Relaxed crystal structures

Cu2MoO4 (Fddd), relaxed in r2SCAN+U:
{"group": "Fddd", "origin": 2, "cell": {"a": 7.921, "b": 10.228, "c": 9.907}, "sites": [["Cu", "16g", 0.125, 0.125, 0.4918], ["Mo", "8a", 0.125, 0.125, 0.125], ["O", "32h", 0.0002, 0.2766, 0.4831]]}
